Relaxed structures from a DFT study of W at the coincidence interface of Ru(0001) with O-terminated α-quartz SiO2(0001)

They can include metastable forms and reference structures, such as a clean host or a free molecule. Learned potentials proposed many of the starting structures, and made any amorphous part.

A periodic cell (O48Ru90Si20W), relaxed in r2SCAN with the first 25 atoms held:
159
Lattice="9.4652 2.342 0 -6.7608 7.0261 0 0.3336 -0.0335 25.4261" pbc="T T T"
Si 2.09 1.326 21.896
Si 6.592 3.058 21.914
Si 3.557 6.033 21.892
Si -1.089 5.077 21.99
O 6.552 4.449 22.728
O 3.452 4.636 22.679
O 1.813 2.608 22.83
O -4.709 7.048 22.891
O 6.249 1.89 23.028
O -1.665 6.231 23.013
O 3.222 7.204 22.991
O -0.812 3.856 23.058
Ru -3.401 7.061 24.588
Ru -0.599 7.055 24.646
Ru 7.449 2.318 24.739
Ru -0.624 2.4 24.715
Ru 2.076 2.408 24.726
Ru 4.856 2.367 24.683
Ru -1.95 4.682 24.677
Ru 0.694 4.678 24.705
Ru 3.458 4.68 24.659
Ru 6.185 4.686 24.655
Ru 2.101 7.044 24.679
Ru -5.979 7.071 24.673
Ru 4.692 7.06 24.674
Ru 1.768 0.833 1.289
Ru -2.315 3.18 1.301
Ru 0.405 3.177 1.324
Ru 3.12 3.181 1.304
Ru 5.812 3.203 1.317
Ru 8.527 3.178 1.296
Ru -3.659 5.537 1.264
Ru -0.957 5.542 1.286
Ru 1.756 5.52 1.278
Ru 4.466 5.527 1.276
Ru -2.297 7.859 1.278
Ru 0.403 7.865 1.327
Ru 3.092 7.873 1.305
Ru -0.946 2.405 3.446
Ru 1.77 2.405 3.431
Ru 4.463 2.405 3.43
Ru 7.178 2.416 3.444
Ru -2.308 4.75 3.416
Ru 0.418 4.756 3.426
Ru 3.115 4.753 3.433
Ru 5.809 4.76 3.43
Ru -6.347 7.098 3.437
Ru -3.642 7.092 3.423
Ru -0.943 7.093 3.433
Ru 1.763 7.082 3.428
Ru 4.469 7.09 3.44
Ru 1.773 0.848 5.586
Ru -2.289 3.193 5.572
Ru 0.419 3.193 5.574
Ru 3.124 3.194 5.564
Ru 5.825 3.189 5.583
Ru 8.534 3.189 5.567
Ru -3.642 5.534 5.57
Ru -0.934 5.534 5.565
Ru 1.771 5.533 5.588
Ru 4.471 5.537 5.568
Ru -2.287 7.876 5.559
Ru 0.415 7.872 5.567
Ru 3.123 7.872 5.577
Ru -0.93 2.415 7.704
Ru 1.772 2.409 7.701
Ru 4.485 2.411 7.711
Ru 7.187 2.411 7.709
Ru -2.277 4.753 7.696
Ru 0.415 4.759 7.711
Ru 3.124 4.756 7.704
Ru 5.833 4.751 7.696
Ru -6.323 7.096 7.71
Ru -3.632 7.1 7.688
Ru -0.936 7.103 7.709
Ru 1.773 7.103 7.708
Ru 4.48 7.097 7.725
Ru -2.278 3.187 9.81
Ru 0.416 3.181 9.824
Ru 3.15 3.209 9.839
Ru 8.551 3.201 9.826
Ru 1.809 5.542 9.841
Ru 4.463 5.535 9.819
Ru 3.167 7.855 9.844
Ru 1.81 0.834 9.86
Ru 5.837 3.162 9.86
Ru -3.648 5.536 9.862
Ru -0.932 5.563 9.858
Ru -2.275 7.867 9.853
Ru 0.408 7.873 9.856
Ru -2.275 4.69 11.845
Ru 0.459 4.726 11.809
Ru 5.831 4.78 11.818
Ru 0.409 0.048 11.851
Ru -0.944 2.441 11.888
Ru 1.77 2.426 11.851
Ru 7.304 2.433 11.89
Ru 4.482 2.5 11.93
Ru -3.605 7.11 11.918
Ru 1.768 7.104 11.862
Ru 3.06 4.745 11.957
Ru -0.837 7.061 12.03
W 4.593 7.171 12.207
O -2.24 7.949 13.43
O 5.981 6.115 13.473
O 8.77 2.254 13.569
O 1.503 4.516 13.586
O 3.843 3.306 13.747
O 0.498 6.929 13.67
O -1.026 2.471 13.883
O -4.925 5.616 14.044
Si -0.466 1.149 14.618
Si 4.401 2.089 14.646
Si 1.055 5.715 14.606
Si -3.886 4.628 14.827
O 1.08 1.392 15.06
O 5.836 2.535 15.211
O 2.31 6.295 15.437
O -2.598 5.333 15.463
O -0.005 5.111 15.658
O 3.515 1.521 15.864
O 4.882 6.005 15.898
O 8.284 3.013 15.988
Si 1.992 1.296 16.387
Si 6.822 2.578 16.485
Si -1.376 4.968 16.476
Si 3.406 5.948 16.562
O -1.558 3.474 17.051
O 3.163 4.463 17.115
O -4.913 6.887 17.114
O 0.043 8.13 17.127
O 1.612 2.425 17.488
O 6.413 3.678 17.599
O -1.397 6.003 17.71
O 3.346 7.002 17.773
Si -2.254 2.601 18.229
Si 2.302 3.681 18.235
Si -0.739 7.35 18.302
Si -5.544 6.05 18.356
O 4.827 1.209 18.906
O 1.189 4.648 18.901
O 6.102 5.826 18.985
O 2.648 9.123 19.02
O -1.121 2.131 19.282
O 3.277 3.236 19.423
O -4.367 5.818 19.453
O 0.346 7.047 19.452
Si -0.423 0.914 20.084
Si 4.308 2.193 20.07
Si -3.572 4.582 20.145
Si 1.15 5.792 20.055
O 2.622 6.178 20.569
O 0.973 1.369 20.734
O 5.53 3.019 20.704
O -2.12 4.959 20.756
O 3.554 1.337 21.205
O 8.049 2.749 21.255
O 0.366 5.331 21.381
O 5.046 6.337 21.365

A periodic cell (O48Ru90Si20W), relaxed in r2SCAN with the first 25 atoms held:
159
Lattice="9.4652 2.342 0 -6.7608 7.0261 0 0.3336 -0.0335 25.4261" pbc="T T T"
Si 2.09 1.326 21.896
Si 6.592 3.058 21.914
Si 3.557 6.033 21.892
Si -1.089 5.077 21.99
O 6.552 4.449 22.728
O 3.452 4.636 22.679
O 1.813 2.608 22.83
O -4.709 7.048 22.891
O 6.249 1.89 23.028
O -1.665 6.231 23.013
O 3.222 7.204 22.991
O -0.812 3.856 23.058
Ru -3.401 7.061 24.588
Ru -0.599 7.055 24.646
Ru 7.449 2.318 24.739
Ru -0.624 2.4 24.715
Ru 2.076 2.408 24.726
Ru 4.856 2.367 24.683
Ru -1.95 4.682 24.677
Ru 0.694 4.678 24.705
Ru 3.458 4.68 24.659
Ru 6.185 4.686 24.655
Ru 2.101 7.044 24.679
Ru -5.979 7.071 24.673
Ru 4.692 7.06 24.674
Ru 1.754 0.837 1.289
Ru -2.325 3.183 1.298
Ru 0.393 3.179 1.321
Ru 3.109 3.183 1.304
Ru 5.799 3.206 1.317
Ru 8.514 3.182 1.294
Ru -3.669 5.543 1.262
Ru -0.969 5.545 1.286
Ru 1.745 5.524 1.279
Ru 4.453 5.529 1.28
Ru -2.309 7.862 1.278
Ru 0.392 7.867 1.327
Ru 3.079 7.875 1.31
Ru 0.386 0.082 3.433
Ru 1.743 2.41 3.429
Ru 4.435 2.413 3.433
Ru 7.148 2.424 3.441
Ru -2.332 4.76 3.416
Ru 0.388 4.763 3.421
Ru 3.088 4.756 3.436
Ru 5.781 4.763 3.43
Ru -3.669 7.1 3.429
Ru -0.972 7.101 3.431
Ru 1.733 7.09 3.432
Ru 4.444 7.097 3.423
Ru -0.973 2.412 3.457
Ru 1.731 0.859 5.587
Ru -2.332 3.202 5.563
Ru 0.375 3.202 5.571
Ru 3.082 3.202 5.572
Ru 5.778 3.199 5.592
Ru 8.488 3.2 5.57
Ru -3.687 5.549 5.566
Ru -0.979 5.545 5.577
Ru 1.727 5.544 5.571
Ru 4.426 5.547 5.567
Ru -2.332 7.885 5.57
Ru 0.37 7.883 5.566
Ru 3.08 7.885 5.577
Ru 0.376 0.093 7.698
Ru -0.988 2.425 7.713
Ru 1.715 2.415 7.703
Ru 4.424 2.415 7.731
Ru 7.123 2.427 7.705
Ru -2.333 4.775 7.688
Ru 0.358 4.773 7.694
Ru 3.073 4.768 7.715
Ru 5.761 4.755 7.687
Ru -3.683 7.123 7.723
Ru -1.001 7.12 7.712
Ru 1.714 7.119 7.704
Ru 4.423 7.101 7.705
Ru -2.352 3.193 9.779
Ru 0.325 3.182 9.823
Ru 8.464 3.251 9.839
Ru 4.401 5.54 9.85
Ru -3.699 5.576 9.829
Ru -0.993 5.576 9.839
Ru 1.727 5.557 9.821
Ru 0.342 7.884 9.839
Ru 3.06 7.887 9.805
Ru 1.733 0.861 9.873
Ru 3.072 3.223 9.852
Ru 5.761 3.2 9.877
Ru -2.354 7.887 9.911
Ru 0.313 0.053 11.831
Ru -2.323 4.706 11.811
Ru 0.372 4.733 11.816
Ru 1.671 7.136 11.845
Ru 4.428 7.163 11.839
Ru 1.673 2.419 11.865
Ru 7.146 2.459 11.88
Ru 2.965 4.753 11.915
Ru 5.779 4.804 11.88
Ru 4.394 2.571 11.958
Ru -3.763 7.017 12.038
Ru -0.882 7.064 12.005
W -1.028 2.475 12.219
O -2.23 8.007 13.387
O -2.838 3.559 13.542
O 1.528 4.496 13.572
O -4.432 5.643 13.681
O 0.489 6.902 13.661
O 2.436 9.032 13.704
O 4.018 3.381 13.832
O -0.703 2.204 14.035
Si 4.607 2.125 14.644
Si -3.585 4.587 14.589
Si 1.109 5.712 14.594
Si -0.108 0.854 14.757
O 1.408 1.229 15.141
O 6.13 2.46 15.08
O 2.387 6.318 15.359
O -2.474 5.378 15.451
O 4.968 6.063 15.596
O 0.102 5.122 15.705
O 3.812 1.62 15.953
O 8.541 2.827 16.097
Si 3.577 6.068 16.412
Si 2.288 1.405 16.479
Si 6.997 2.52 16.453
Si -1.292 4.997 16.494
O -1.485 3.497 17.05
O 0.079 8.111 17.148
O 3.388 4.659 17.161
O 1.772 2.662 17.35
O -4.608 7.126 17.39
O 6.521 3.687 17.467
O 3.566 7.212 17.534
O -1.359 6.013 17.744
Si -2.201 2.595 18.187
Si 2.435 3.867 18.194
Si -0.743 7.382 18.326
Si -5.411 6.139 18.382
O 1.27 4.796 18.83
O 4.814 1.262 18.878
O 6.131 5.785 18.957
O 2.706 9.099 19.028
O -1.092 2.097 19.25
O 3.303 3.319 19.425
O -4.342 5.772 19.537
O 0.305 7.114 19.523
Si -0.409 0.89 20.079
Si 4.3 2.235 20.059
Si 1.149 5.853 20.058
Si -3.553 4.509 20.153
O 2.619 6.235 20.578
O 0.971 1.369 20.74
O 5.538 3.029 20.7
O -2.109 4.9 20.764
O 3.543 1.366 21.182
O 8.046 2.743 21.245
O 0.366 5.311 21.356
O 5.056 6.256 21.359

A periodic cell (O48Ru90Si20W), relaxed in r2SCAN with the first 25 atoms held:
159
Lattice="9.4652 2.342 0 -6.7608 7.0261 0 0.3336 -0.0335 25.4261" pbc="T T T"
Si 2.09 1.326 21.896
Si 6.592 3.058 21.914
Si 3.557 6.033 21.892
Si -1.089 5.077 21.99
O 6.552 4.449 22.728
O 3.452 4.636 22.679
O 1.813 2.608 22.83
O -4.709 7.048 22.891
O 6.249 1.89 23.028
O -1.665 6.231 23.013
O 3.222 7.204 22.991
O -0.812 3.856 23.058
Ru -3.401 7.061 24.588
Ru -0.599 7.055 24.646
Ru 7.449 2.318 24.739
Ru -0.624 2.4 24.715
Ru 2.076 2.408 24.726
Ru 4.856 2.367 24.683
Ru -1.95 4.682 24.677
Ru 0.694 4.678 24.705
Ru 3.458 4.68 24.659
Ru 6.185 4.686 24.655
Ru 2.101 7.044 24.679
Ru -5.979 7.071 24.673
Ru 4.692 7.06 24.674
Ru 1.766 0.84 1.289
Ru -2.315 3.186 1.3
Ru 0.406 3.184 1.324
Ru 3.119 3.188 1.303
Ru 5.811 3.21 1.315
Ru 8.527 3.183 1.295
Ru -3.657 5.547 1.264
Ru -0.957 5.549 1.283
Ru 1.755 5.528 1.278
Ru 4.465 5.532 1.279
Ru -2.295 7.866 1.275
Ru 0.402 7.87 1.326
Ru 3.091 7.879 1.308
Ru 0.41 0.089 3.437
Ru -0.947 2.421 3.441
Ru 1.772 2.422 3.429
Ru 4.463 2.421 3.426
Ru 7.175 2.431 3.439
Ru -2.309 4.769 3.415
Ru 0.417 4.771 3.421
Ru 3.115 4.767 3.434
Ru 5.807 4.775 3.432
Ru -3.641 7.105 3.42
Ru -0.947 7.109 3.442
Ru 1.76 7.098 3.431
Ru 4.47 7.106 3.424
Ru 1.773 0.872 5.567
Ru -2.291 3.217 5.563
Ru 0.419 3.215 5.567
Ru 3.121 3.219 5.563
Ru 5.823 3.217 5.587
Ru 8.534 3.217 5.562
Ru -3.64 5.559 5.576
Ru -0.939 5.555 5.564
Ru 1.766 5.556 5.575
Ru 4.471 5.562 5.568
Ru -2.287 7.896 5.567
Ru 0.413 7.898 5.565
Ru 3.125 7.898 5.573
Ru 0.432 0.109 7.71
Ru 1.774 2.44 7.702
Ru 7.182 2.449 7.687
Ru -0.928 2.454 7.704
Ru 4.485 2.45 7.702
Ru -2.28 4.793 7.708
Ru 0.418 4.787 7.693
Ru 3.13 4.801 7.714
Ru 5.823 4.788 7.707
Ru -3.633 7.124 7.701
Ru -0.935 7.127 7.722
Ru 1.771 7.13 7.695
Ru 4.482 7.125 7.712
Ru 1.805 0.886 9.849
Ru -2.285 3.229 9.832
Ru 0.426 3.214 9.831
Ru 5.853 3.224 9.829
Ru 8.538 3.246 9.816
Ru 3.131 3.253 9.822
Ru 1.766 5.583 9.826
Ru -2.254 7.918 9.845
Ru 0.394 7.922 9.822
Ru 3.132 7.905 9.82
Ru -3.624 5.582 9.854
Ru -0.947 5.602 9.862
Ru 4.479 5.569 9.868
Ru 0.366 0.084 11.816
Ru 4.469 2.523 11.833
Ru 0.467 4.77 11.831
Ru 1.718 7.155 11.837
Ru -0.9 2.464 11.876
Ru 1.863 2.453 11.88
Ru 7.243 2.477 11.883
Ru -2.326 4.734 11.902
Ru 3.037 4.822 11.903
Ru 5.855 4.829 11.91
Ru -3.559 7.137 11.895
Ru 4.468 7.212 11.889
W -0.922 7.091 12.258
O 8.75 2.189 13.523
O 3.424 2.553 13.612
O -3.085 3.573 13.589
O 1.608 4.675 13.607
O 0.425 6.983 13.731
O -0.806 2.425 13.825
O -4.906 5.416 13.837
O -2.14 7.307 13.82
Si -0.476 1.057 14.605
Si 4.266 1.657 14.674
Si -3.939 4.436 14.686
Si 0.972 5.743 14.668
O 5.576 2.501 15.134
O 1.031 1.199 15.159
O -0.208 5.046 15.508
O -2.855 5.189 15.623
O 4.668 5.794 15.648
O 2.09 6.364 15.638
O 8.073 2.989 15.861
O 3.462 1.278 16.014
Si 6.619 2.551 16.375
Si 1.926 1.117 16.491
Si -1.507 4.874 16.452
Si 3.324 5.83 16.535
O -1.568 3.374 17.049
O 2.99 4.329 17.009
O -0.119 8.1 17.017
O -5.047 6.712 17.17
O 6.279 3.641 17.524
O 1.561 2.258 17.584
O -1.407 5.907 17.688
O 3.459 6.76 17.843
Si 2.269 3.56 18.23
Si 7.186 4.814 18.194
Si -0.749 7.264 18.245
Si 3.914 8.192 18.428
O 1.19 4.5 18.985
O 6.146 5.692 19.047
O -1.897 8.103 18.983
O -1.128 1.897 19.169
O 2.658 8.886 19.161
O 3.364 3.182 19.333
O 0.439 6.963 19.291
O -4.311 5.715 19.462
Si 1.168 5.739 20.032
Si -0.408 0.786 20.092
Si 4.342 2.146 20.06
Si -3.536 4.484 20.162
O 2.635 6.14 20.561
O 0.974 1.329 20.723
O 5.555 2.996 20.688
O -2.092 4.893 20.757
O 3.556 1.356 21.221
O 8.063 2.73 21.304
O 0.352 5.405 21.381
O 5.06 6.308 21.397

A slab (O48Ru90Si20W), relaxed in r2SCAN with the first 25 atoms held:
159
Lattice="9.4652 2.342 0 -6.7608 7.0261 0 0 0 37.14" pbc="T T F"
Si 2.09 1.326 15.209
Si 6.592 3.058 15.228
Si 3.557 6.033 15.206
Si -1.089 5.077 15.303
O 6.552 4.449 16.041
O 3.452 4.636 15.992
O 1.813 2.608 16.143
O -4.709 7.048 16.205
O 6.249 1.89 16.342
O -1.665 6.231 16.326
O 3.222 7.204 16.305
O -0.812 3.856 16.372
Ru -3.401 7.061 17.901
Ru -0.624 2.4 18.028
Ru 2.076 2.408 18.04
Ru 4.856 2.367 17.996
Ru -1.95 4.682 17.99
Ru 0.694 4.678 18.018
Ru 3.458 4.68 17.973
Ru 6.185 4.686 17.969
Ru 2.101 7.044 17.993
Ru -5.979 7.071 17.987
Ru -0.599 7.055 17.959
Ru 4.692 7.06 17.988
Ru 7.449 2.318 18.052
O -1.025 1.619 6.496
O 3.57 2.664 6.604
O -4.175 4.888 6.572
O 0.579 6.058 6.557
O -0.006 7.229 7.499
O -1.487 2.715 7.586
O 3.104 3.801 7.646
O -4.784 6.006 7.564
Si -0.608 1.424 8.046
Si 4.048 2.576 8.148
Si 0.899 6.043 8.142
Si -3.845 4.815 8.152
O 0.892 1.576 8.554
O 5.56 2.834 8.576
O 2.342 6.383 8.732
O -2.419 5.198 8.751
O 8.153 2.681 9.001
O 4.932 6.062 9.123
O 3.424 1.506 9.183
O 0.186 5.005 9.153
Si 6.697 2.538 9.677
Si 1.923 1.337 9.766
Si -1.274 4.866 9.831
Si 3.467 5.97 9.805
O -0.183 8.068 10.274
O -1.436 3.364 10.4
O 3.21 4.478 10.377
O -4.973 6.906 10.443
O 1.647 2.444 10.916
O 6.556 3.588 10.902
O -1.411 5.904 11.07
O 3.396 6.968 11.071
Si 2.36 3.741 11.549
Si -2.201 2.536 11.563
Si -0.808 7.317 11.564
Si -5.544 6.022 11.676
O 1.245 4.707 12.208
O -1.981 8.201 12.215
O 6.136 5.783 12.27
O 2.641 9.065 12.369
O -1.115 2.094 12.669
O 3.359 3.319 12.732
O -4.346 5.785 12.749
O 0.355 7.097 12.669
Si 1.145 5.86 13.34
Si -0.417 0.86 13.433
Si 4.317 2.202 13.368
Si -3.562 4.538 13.433
O 2.601 6.241 13.904
O 0.985 1.334 14.048
O 5.573 2.99 13.991
O -2.129 4.923 14.083
O 3.552 1.375 14.519
O 8.068 2.717 14.624
O 5.039 6.295 14.645
O 0.337 5.393 14.656
Ru -0.611 0.802 20.037
Ru 2.095 0.801 20.028
Ru -1.986 3.145 20.041
Ru 3.448 3.147 20.047
Ru -3.329 5.505 20.004
Ru -0.628 5.506 20.025
Ru 2.084 5.487 20.019
Ru 4.794 5.492 20.02
Ru -1.967 7.825 20.019
Ru 3.419 7.838 20.049
Ru 0.734 3.143 20.063
Ru 6.14 3.169 20.056
Ru 0.733 7.83 20.069
Ru -0.624 2.37 22.188
Ru 2.09 2.37 22.178
Ru 4.782 2.37 22.169
Ru 7.498 2.38 22.189
Ru -1.986 4.719 22.157
Ru 0.739 4.72 22.167
Ru 3.438 4.716 22.177
Ru 6.13 4.724 22.18
Ru 2.083 7.049 22.177
Ru -6.029 7.064 22.182
Ru -3.318 7.057 22.163
Ru -0.625 7.055 22.168
Ru 4.791 7.053 22.166
Ru -0.618 0.812 24.336
Ru 2.091 0.814 24.317
Ru -1.978 3.157 24.313
Ru 0.736 3.157 24.316
Ru 3.435 3.156 24.321
Ru 6.134 3.157 24.318
Ru -3.327 5.5 24.316
Ru -0.625 5.493 24.312
Ru 2.085 5.496 24.323
Ru 4.786 5.497 24.321
Ru -1.971 7.836 24.32
Ru 0.731 7.831 24.313
Ru 3.435 7.83 24.317
Ru -0.62 2.385 26.449
Ru -6.019 7.052 26.449
Ru 2.077 2.371 26.453
Ru 4.791 2.374 26.456
Ru 7.482 2.368 26.45
Ru -1.977 4.716 26.453
Ru 0.729 4.714 26.453
Ru 3.437 4.716 26.464
Ru 6.147 4.713 26.45
Ru -3.322 7.062 26.455
Ru -0.617 7.053 26.453
Ru 2.084 7.066 26.451
Ru 4.785 7.06 26.455
W -0.62 0.813 28.633
Ru 2.096 0.82 28.6
Ru 3.427 3.149 28.592
Ru -1.985 3.161 28.6
Ru 0.749 3.157 28.6
Ru 6.131 3.169 28.6
Ru -3.329 5.505 28.598
Ru -0.625 5.488 28.597
Ru 2.083 5.508 28.591
Ru 4.799 5.492 28.591
Ru -1.962 7.839 28.598
Ru 0.732 7.826 28.6
Ru 3.43 7.824 28.601
Ru 4.772 2.383 30.641
Ru -1.992 4.723 30.642
Ru 0.747 4.725 30.641
Ru 3.436 4.718 30.636
Ru -0.616 7.038 30.642
Ru 4.787 7.041 30.642
Ru -3.309 7.075 30.643
Ru 2.082 7.063 30.65
Ru -0.62 2.386 30.664
Ru 2.083 2.371 30.652
Ru 7.482 2.371 30.664
Ru 6.145 4.717 30.651
Ru -6.02 7.052 30.664

A slab (O48Ru90Si20W), relaxed in r2SCAN with the first 25 atoms held:
159
Lattice="9.4652 2.342 0 -6.7608 7.0261 0 0 0 37.14" pbc="T T F"
Si 2.09 1.326 15.209
Si 6.592 3.058 15.228
Si 3.557 6.033 15.206
Si -1.089 5.077 15.303
O 6.552 4.449 16.041
O 3.452 4.636 15.992
O 1.813 2.608 16.143
O -4.709 7.048 16.205
O 6.249 1.89 16.342
O -1.665 6.231 16.326
O 3.222 7.204 16.305
O -0.812 3.856 16.372
Ru -3.401 7.061 17.901
Ru -0.624 2.4 18.028
Ru 2.076 2.408 18.04
Ru 4.856 2.367 17.996
Ru -1.95 4.682 17.99
Ru 0.694 4.678 18.018
Ru 3.458 4.68 17.973
Ru 6.185 4.686 17.969
Ru 2.101 7.044 17.993
Ru -5.979 7.071 17.987
Ru -0.599 7.055 17.959
Ru 4.692 7.06 17.988
Ru 7.449 2.318 18.052
O -1.026 1.62 6.495
O 3.57 2.663 6.603
O -4.174 4.886 6.571
O 0.578 6.057 6.557
O -0.004 7.229 7.498
O -1.487 2.715 7.586
O 3.104 3.8 7.645
O -4.782 6.005 7.563
Si -0.608 1.423 8.045
Si 4.049 2.574 8.147
Si 0.9 6.042 8.141
Si -3.844 4.814 8.151
O 0.893 1.575 8.553
O 5.561 2.833 8.574
O -2.417 5.197 8.749
O 2.344 6.382 8.729
O 8.154 2.68 9
O 4.934 6.061 9.122
O 3.425 1.505 9.181
O 0.188 5.005 9.152
Si 6.697 2.537 9.675
Si 1.923 1.337 9.765
Si -1.273 4.866 9.829
Si 3.468 5.969 9.804
O -0.182 8.069 10.274
O -1.436 3.364 10.4
O 3.211 4.478 10.377
O -4.973 6.907 10.443
O 1.648 2.444 10.914
O 6.556 3.588 10.9
O -1.411 5.904 11.068
O 3.396 6.968 11.07
Si 2.361 3.741 11.549
Si -2.2 2.536 11.562
Si -0.807 7.317 11.563
Si -5.544 6.021 11.675
O 1.246 4.706 12.207
O -1.98 8.201 12.215
O 6.137 5.782 12.27
O 2.642 9.064 12.37
O -1.114 2.092 12.667
O 3.359 3.318 12.731
O -4.345 5.784 12.748
O 0.355 7.096 12.668
Si 1.145 5.86 13.34
Si -0.417 0.859 13.433
Si 4.317 2.202 13.368
Si -3.562 4.538 13.433
O 2.601 6.24 13.904
O 0.984 1.334 14.049
O 5.573 2.99 13.991
O -2.129 4.923 14.083
O 3.552 1.374 14.519
O 8.068 2.717 14.624
O 5.039 6.295 14.645
O 0.337 5.393 14.656
Ru -0.611 0.802 20.036
Ru 2.095 0.8 20.029
Ru -1.985 3.146 20.041
Ru 3.448 3.147 20.046
Ru -3.328 5.505 20.004
Ru -0.628 5.507 20.025
Ru 2.083 5.487 20.018
Ru 4.794 5.492 20.019
Ru -1.967 7.825 20.021
Ru 3.419 7.839 20.049
Ru 0.734 3.144 20.064
Ru 6.14 3.169 20.056
Ru 0.731 7.831 20.07
Ru -0.625 2.371 22.184
Ru 2.091 2.371 22.173
Ru 4.784 2.371 22.172
Ru 7.497 2.382 22.188
Ru -1.985 4.718 22.161
Ru 0.739 4.719 22.17
Ru 3.438 4.716 22.175
Ru 6.129 4.725 22.175
Ru 2.083 7.047 22.175
Ru -6.029 7.064 22.178
Ru -3.321 7.056 22.167
Ru -0.624 7.057 22.179
Ru 4.79 7.055 22.166
Ru -0.618 0.815 24.32
Ru 2.084 0.81 24.323
Ru -1.973 3.155 24.32
Ru 0.732 3.154 24.322
Ru 3.436 3.157 24.319
Ru 6.138 3.155 24.325
Ru -3.327 5.498 24.316
Ru -0.623 5.494 24.314
Ru 2.084 5.496 24.32
Ru 4.786 5.499 24.322
Ru -1.974 7.838 24.321
Ru 0.731 7.839 24.32
Ru 3.437 7.837 24.323
Ru 4.794 2.38 26.449
Ru -1.98 4.72 26.446
Ru 0.738 4.719 26.445
Ru -3.327 7.05 26.447
Ru 2.087 7.051 26.447
Ru -0.62 2.379 26.456
Ru 2.087 2.372 26.454
Ru 7.487 2.379 26.451
Ru 3.434 4.72 26.462
Ru 6.138 4.714 26.456
Ru -6.032 7.058 26.455
Ru -0.62 7.057 26.453
Ru 4.792 7.059 26.458
Ru -0.622 0.818 28.585
Ru 2.081 0.81 28.586
Ru -1.976 3.154 28.59
Ru 0.738 3.155 28.586
Ru 3.436 3.158 28.59
Ru 6.143 3.152 28.604
Ru -3.321 5.502 28.605
Ru -0.622 5.497 28.597
Ru 2.078 5.498 28.603
Ru 4.789 5.497 28.6
Ru -1.971 7.84 28.597
Ru 0.734 7.838 28.595
Ru 3.44 7.837 28.591
Ru -0.634 2.392 30.636
Ru 2.104 2.38 30.637
Ru -6.036 7.041 30.636
W -0.62 7.059 30.637
Ru 4.789 2.397 30.652
Ru 7.502 2.398 30.653
Ru -1.992 4.708 30.652
Ru 0.747 4.697 30.653
Ru 3.418 4.714 30.653
Ru 6.154 4.701 30.652
Ru 2.106 7.048 30.652
Ru -3.349 7.057 30.653
Ru 4.792 7.078 30.653
